Relaxed structures from a DFT study of Al in place of Hf at the 180° domain wall on (110) in polar orthorhombic (Pca21) Hf0.5Zr0.5O2

They can include metastable forms and reference structures, such as a clean host or a free molecule. Learned potentials proposed many of the starting structures, and made any amorphous part.

The defect with the wall at one place (AlHf35O144Zr36, charge -1), relaxed in r2SCAN+rVV10:
216
Lattice="10.1258 0 0 5.0629 7.2776 0 0.0004 -2.2373 32.5797" pbc="T T T"
O 2.262 2.006 0.041
O 7.325 2.006 0.041
Zr 7.713 3.932 0.722
Zr 12.776 3.932 0.723
Zr 2.465 0.144 0.834
Zr 7.528 0.144 0.834
O 4.628 2.891 1.026
O 9.69 2.891 1.025
O 6.354 5.622 1.015
O 11.417 5.622 1.015
O 8.896 5.657 1.111
O 13.959 5.657 1.111
O 3.8 0.573 2.452
O 8.863 0.573 2.452
O 7.036 3.268 2.522
O 12.099 3.269 2.523
O 1.259 0.601 2.636
O 6.322 0.601 2.636
Hf 5.081 6.088 2.748
Hf 10.144 6.087 2.748
Hf 5.109 2.309 2.901
Hf 10.172 2.309 2.901
O 4.475 4.247 3.397
O 9.537 4.247 3.397
O 6.967 5.743 3.757
O 12.029 5.743 3.757
Zr 2.567 0.449 4.336
Zr 7.63 0.448 4.336
Zr 7.643 3.963 4.46
Zr 12.707 3.964 4.462
O 3.846 2.117 4.624
O 8.91 2.116 4.623
O 6.363 2.245 4.717
O 11.426 2.246 4.717
O 9.479 6.644 4.657
O 14.542 6.644 4.657
O 1.875 -0.151 6.142
O 6.939 -0.152 6.142
O 3.852 4.301 6.127
O 8.915 4.3 6.125
O 6.367 4.419 6.242
O 11.43 4.417 6.242
Hf 5.101 2.583 6.391
Hf 10.164 2.583 6.389
Hf 5.099 6.095 6.515
Hf 10.164 6.095 6.514
O 4.421 0.764 6.994
O 9.484 0.764 6.994
O 6.944 2.262 7.421
O 12.004 2.262 7.427
Zr 7.633 4.23 7.978
Zr 12.697 4.229 7.983
Zr 2.57 0.473 8.105
Zr 7.633 0.474 8.104
O 8.905 5.912 8.224
O 13.969 5.911 8.23
O 4.415 3.142 8.311
O 9.477 3.141 8.307
O 6.355 6.04 8.341
O 11.419 6.038 8.342
O 3.847 0.8 9.759
O 8.909 0.8 9.761
O 6.924 3.644 9.778
O 11.997 3.651 9.788
O 1.301 0.932 9.882
O 6.364 0.928 9.874
Hf 5.104 6.37 10.03
Hf 10.165 6.367 10.027
Hf 5.092 2.598 10.167
Hf 10.164 2.606 10.157
O 4.417 4.558 10.63
O 9.472 4.557 10.612
O 6.95 6.059 11.044
O 12.002 6.054 11.062
Zr 2.57 0.739 11.63
Zr 7.625 0.741 11.622
Zr 7.62 4.253 11.728
Zr 12.704 4.26 11.755
O 4.423 -0.335 11.945
O 3.836 2.423 11.866
O 8.905 2.42 11.859
O 9.471 -0.348 11.951
O 6.352 2.532 11.973
O 11.421 2.551 11.976
O 1.857 0.148 13.431
O 6.931 0.145 13.438
O 3.861 4.572 13.424
O 8.923 4.601 13.362
O 6.365 4.742 13.45
O 11.445 4.732 13.504
Hf 5.122 2.871 13.716
Hf 10.178 2.88 13.665
Hf 5.1 -0.887 13.792
Hf 10.15 -0.877 13.803
O 4.439 1.066 14.28
O 9.5 1.084 14.292
O 7.036 2.589 14.6
O 12.07 2.58 14.647
Zr 12.725 4.514 15.249
Zr 7.632 4.551 15.171
O 3.782 -1.037 15.444
Zr 2.526 0.771 15.404
Zr 7.565 0.78 15.388
O 8.839 -1.027 15.466
O 9.573 3.533 15.55
O 4.613 3.477 15.64
O 1.228 -1.016 15.655
O 6.296 -0.983 15.683
O 11.333 1.185 16.986
O 6.245 1.319 16.952
O 7.16 3.908 17.015
O 3.749 1.189 17.084
O 8.835 1.225 17.09
O 12.134 3.89 17.052
Hf 10.005 -0.624 17.289
Hf 4.926 -0.521 17.254
Al 5.472 3.095 17.265
Hf 10.175 2.912 17.392
O 4.795 4.718 17.933
O 9.796 4.838 17.989
O 2.867 -0.855 18.159
O 8.003 -0.862 18.161
Zr 2.516 1.101 18.802
Zr 7.517 1.086 18.804
Zr 12.858 4.496 18.901
Zr 7.745 4.572 18.926
O 5.618 0.002 19.119
O 10.652 0 19.135
O 6.316 2.83 19.086
O 8.888 2.758 19.139
O 3.788 2.737 19.245
O 11.402 2.791 19.19
O 3.19 0.388 20.631
O 8.25 0.418 20.618
O 6.425 4.972 20.558
O 11.496 4.966 20.55
O 8.964 5.013 20.737
O 14.035 5.019 20.738
Hf 5.128 3.216 20.777
Hf 10.2 3.228 20.836
Hf 5.113 -0.564 20.989
Hf 10.169 -0.553 20.996
O 5.772 1.388 21.459
O 10.816 1.387 21.502
O 3.27 2.884 21.911
O 8.327 2.885 21.871
Zr 7.645 4.856 22.42
Zr 12.723 4.858 22.411
Zr 2.584 1.097 22.533
Zr 7.64 1.101 22.53
O 1.306 -0.752 22.731
O 6.37 -0.748 22.719
O 3.861 -0.625 22.825
O 8.915 -0.617 22.824
O 5.813 3.77 22.755
O 10.871 3.781 22.761
O 6.385 1.429 24.231
O 11.45 1.436 24.238
O 8.35 4.26 24.247
O 3.871 1.549 24.345
O 8.931 1.555 24.34
O 13.414 4.269 24.25
Hf 5.129 -0.281 24.47
Hf 10.191 -0.276 24.471
Hf 5.128 3.233 24.584
Hf 10.194 3.23 24.599
O 5.8 5.182 25.105
O 10.863 5.18 25.107
O 3.286 -0.594 25.532
O 8.35 -0.59 25.532
Zr 2.604 1.368 26.06
Zr 7.664 1.368 26.058
Zr 7.662 4.883 26.173
Zr 12.729 4.885 26.174
O 6.382 3.044 26.326
O 11.446 3.044 26.334
O 5.818 0.285 26.419
O 10.881 0.286 26.418
O 3.867 3.159 26.445
O 8.932 3.159 26.444
O 3.303 0.767 27.907
O 8.366 0.768 27.905
O 6.396 5.214 27.858
O 11.459 5.216 27.859
O 8.944 5.348 27.942
O 14.007 5.348 27.941
Hf 5.128 3.507 28.102
Hf 10.192 3.508 28.105
Hf 5.145 -0.264 28.242
Hf 10.207 -0.263 28.242
O 5.794 1.707 28.766
O 10.856 1.706 28.768
O 8.309 3.203 29.122
O 13.372 3.203 29.122
Zr 7.672 5.151 29.669
Zr 12.736 5.152 29.669
Zr 2.639 1.381 29.818
Zr 7.702 1.381 29.817
O 1.38 -0.415 29.931
O 6.443 -0.414 29.932
O 5.719 4.151 30.037
O 10.783 4.151 30.038
O 3.93 -0.394 30.13
O 8.993 -0.393 30.129
O 3.902 1.806 31.457
O 8.965 1.806 31.457
O 8.154 4.513 31.532
O 13.218 4.513 31.533
O 6.414 1.852 31.558
O 11.477 1.852 31.559
Hf 5.264 0.05 31.728
Hf 10.327 0.05 31.727
Hf 5.065 3.53 31.853
Hf 10.128 3.53 31.854
O 0.371 -1.824 32.481
O 5.433 -1.824 32.482

The defect with the wall at one place (AlHf35O144Zr36, charge -1), relaxed in r2SCAN+rVV10:
216
Lattice="10.1258 0 0 5.0629 7.2776 0 0.0004 -2.2373 32.5797" pbc="T T T"
O 2.265 2.006 0.039
O 7.327 2.006 0.039
Zr 7.716 3.93 0.723
Zr 12.779 3.93 0.723
Zr 2.466 0.143 0.833
Zr 7.529 0.143 0.833
O 4.629 2.888 1.023
O 9.692 2.888 1.023
O 6.356 5.621 1.014
O 11.419 5.621 1.014
O 8.898 5.656 1.108
O 13.961 5.656 1.108
O 3.799 0.569 2.452
O 8.862 0.569 2.452
O 7.034 3.265 2.522
O 12.097 3.265 2.522
O 1.258 0.596 2.636
O 6.321 0.596 2.637
Hf 5.079 6.083 2.749
Hf 10.142 6.083 2.748
Hf 5.107 2.304 2.901
Hf 10.17 2.304 2.9
O 4.47 4.242 3.395
O 9.532 4.242 3.395
O 6.962 5.737 3.758
O 12.024 5.737 3.759
Zr 2.564 0.442 4.338
Zr 7.626 0.442 4.338
Zr 7.638 3.957 4.463
Zr 12.702 3.958 4.463
O 3.842 2.111 4.623
O 8.905 2.111 4.622
O 6.358 2.241 4.718
O 11.422 2.24 4.717
O 9.473 6.636 4.657
O 14.536 6.636 4.657
O 1.864 -0.158 6.142
O 6.929 -0.159 6.142
O 3.845 4.291 6.13
O 8.907 4.291 6.127
O 6.36 4.41 6.247
O 11.423 4.409 6.245
Hf 5.093 2.575 6.394
Hf 10.155 2.574 6.39
Hf 5.091 6.085 6.517
Hf 10.155 6.085 6.515
O 4.41 0.755 6.992
O 9.473 0.754 6.992
O 6.933 2.252 7.427
O 11.993 2.253 7.43
Zr 7.622 4.218 7.989
Zr 12.687 4.218 7.99
Zr 2.558 0.463 8.104
Zr 7.623 0.463 8.106
O 8.894 5.901 8.223
O 13.958 5.9 8.23
O 4.404 3.131 8.316
O 9.466 3.13 8.308
O 6.345 6.029 8.345
O 11.409 6.029 8.344
O 3.835 0.79 9.756
O 8.899 0.786 9.759
O 6.909 3.628 9.788
O 11.98 3.64 9.794
O 1.287 0.919 9.885
O 6.35 0.918 9.885
Hf 5.088 6.355 10.033
Hf 10.148 6.352 10.028
Hf 5.08 2.591 10.175
Hf 10.147 2.597 10.161
O 4.392 4.545 10.633
O 9.444 4.543 10.611
O 6.918 6.036 11.058
O 11.972 6.033 11.074
Zr 2.555 0.731 11.62
Zr 7.611 0.731 11.623
Zr 7.604 4.244 11.752
Zr 12.688 4.249 11.766
O 4.389 -0.363 11.938
O 3.817 2.412 11.872
O 8.885 2.404 11.857
O 9.441 -0.377 11.952
O 6.326 2.54 12.001
O 11.399 2.55 11.984
O 1.821 0.151 13.4
O 6.912 0.155 13.42
O 8.911 4.558 13.372
O 3.851 4.55 13.45
O 6.354 4.725 13.525
O 11.44 4.707 13.537
Hf 5.093 2.857 13.746
Hf 10.155 2.864 13.675
Hf 5.095 -0.917 13.777
Hf 10.136 -0.887 13.807
O 4.394 1.039 14.249
O 9.446 1.064 14.268
O 6.95 2.572 14.671
O 12 2.566 14.697
Zr 7.613 4.529 15.258
Zr 12.729 4.494 15.297
Zr 2.544 0.756 15.366
Zr 7.566 0.783 15.389
O 8.895 6.162 15.432
O 8.879 -1.058 15.513
O 1.271 -0.947 15.626
O 6.34 -0.938 15.614
O 9.459 3.441 15.586
O 4.432 3.367 15.721
O 3.698 0.872 17.016
O 8.822 1.133 17.031
O 11.354 1.263 17.103
O 6.192 1.358 17.114
O 6.892 3.949 17.064
O 11.921 3.968 17.073
Hf 5.084 -0.593 17.269
Hf 10.129 -0.589 17.306
Hf 10.108 2.91 17.432
Al 5.234 3.11 17.427
O 4.471 4.856 17.904
O 9.439 4.886 17.913
O 1.841 -0.894 18.332
O 7.005 -0.871 18.253
Zr 2.591 1.081 18.791
Zr 7.525 1.099 18.802
O 3.839 2.757 18.947
Zr 12.7 4.548 18.936
Zr 7.573 4.581 18.976
O 8.836 2.757 19.117
O 4.526 0.033 19.216
O 9.519 0.059 19.206
O 6.281 2.845 19.25
O 11.376 2.792 19.283
O 6.339 4.979 20.646
O 11.414 4.992 20.596
O 2.088 0.411 20.679
O 7.113 0.451 20.691
O 8.89 5.024 20.721
O 13.963 5.018 20.694
Hf 4.963 3.217 20.834
Hf 10.045 3.228 20.875
Hf 5.173 -0.577 21.01
Hf 10.252 -0.559 20.975
O 4.772 1.353 21.637
O 9.886 1.355 21.649
O 13.018 2.944 21.732
O 7.993 2.944 21.793
Zr 7.587 4.868 22.445
Zr 12.662 4.869 22.423
Zr 2.712 1.081 22.538
Zr 7.788 1.079 22.551
O 8.961 -0.722 22.73
O 5.606 3.804 22.746
O 3.89 -0.723 22.761
O 10.684 3.838 22.76
O 1.353 -0.679 22.851
O 6.42 -0.688 22.851
O 6.454 1.503 24.192
O 11.515 1.512 24.194
O 13.327 4.197 24.245
O 8.268 4.198 24.262
O 3.928 1.533 24.366
O 8.994 1.533 24.371
Hf 5.165 -0.255 24.468
Hf 10.23 -0.253 24.463
Hf 5.136 3.24 24.613
Hf 10.202 3.244 24.622
O 5.764 5.181 25.131
O 10.822 5.183 25.145
O 3.275 -0.594 25.497
O 8.336 -0.595 25.485
Zr 2.62 1.381 26.052
Zr 7.681 1.382 26.054
Zr 7.667 4.892 26.172
Zr 12.73 4.893 26.167
O 5.83 0.306 26.399
O 10.893 0.302 26.395
O 6.396 3.046 26.36
O 11.459 3.046 26.362
O 3.878 3.166 26.444
O 8.943 3.163 26.45
O 3.309 0.768 27.897
O 8.371 0.765 27.895
O 6.404 5.231 27.859
O 11.469 5.232 27.859
O 8.952 5.354 27.937
O 14.015 5.355 27.933
Hf 5.139 3.515 28.104
Hf 10.204 3.516 28.106
Hf 5.155 -0.256 28.236
Hf 10.219 -0.257 28.235
O 5.795 1.707 28.768
O 10.857 1.706 28.768
O 8.314 3.206 29.12
O 13.376 3.207 29.118
Zr 7.681 5.157 29.666
Zr 12.746 5.158 29.665
Zr 2.646 1.385 29.814
Zr 7.709 1.385 29.814
O 1.389 -0.411 29.929
O 6.451 -0.411 29.929
O 5.727 4.154 30.036
O 10.791 4.154 30.037
O 3.941 -0.389 30.121
O 9.004 -0.389 30.119
O 3.907 1.806 31.455
O 8.97 1.806 31.455
O 8.161 4.518 31.53
O 13.224 4.518 31.53
O 6.42 1.853 31.556
O 11.483 1.853 31.556
Hf 5.271 0.051 31.725
Hf 10.334 0.051 31.725
Hf 5.069 3.531 31.852
Hf 10.132 3.531 31.852
O 0.376 -1.824 32.479
O 5.439 -1.824 32.479
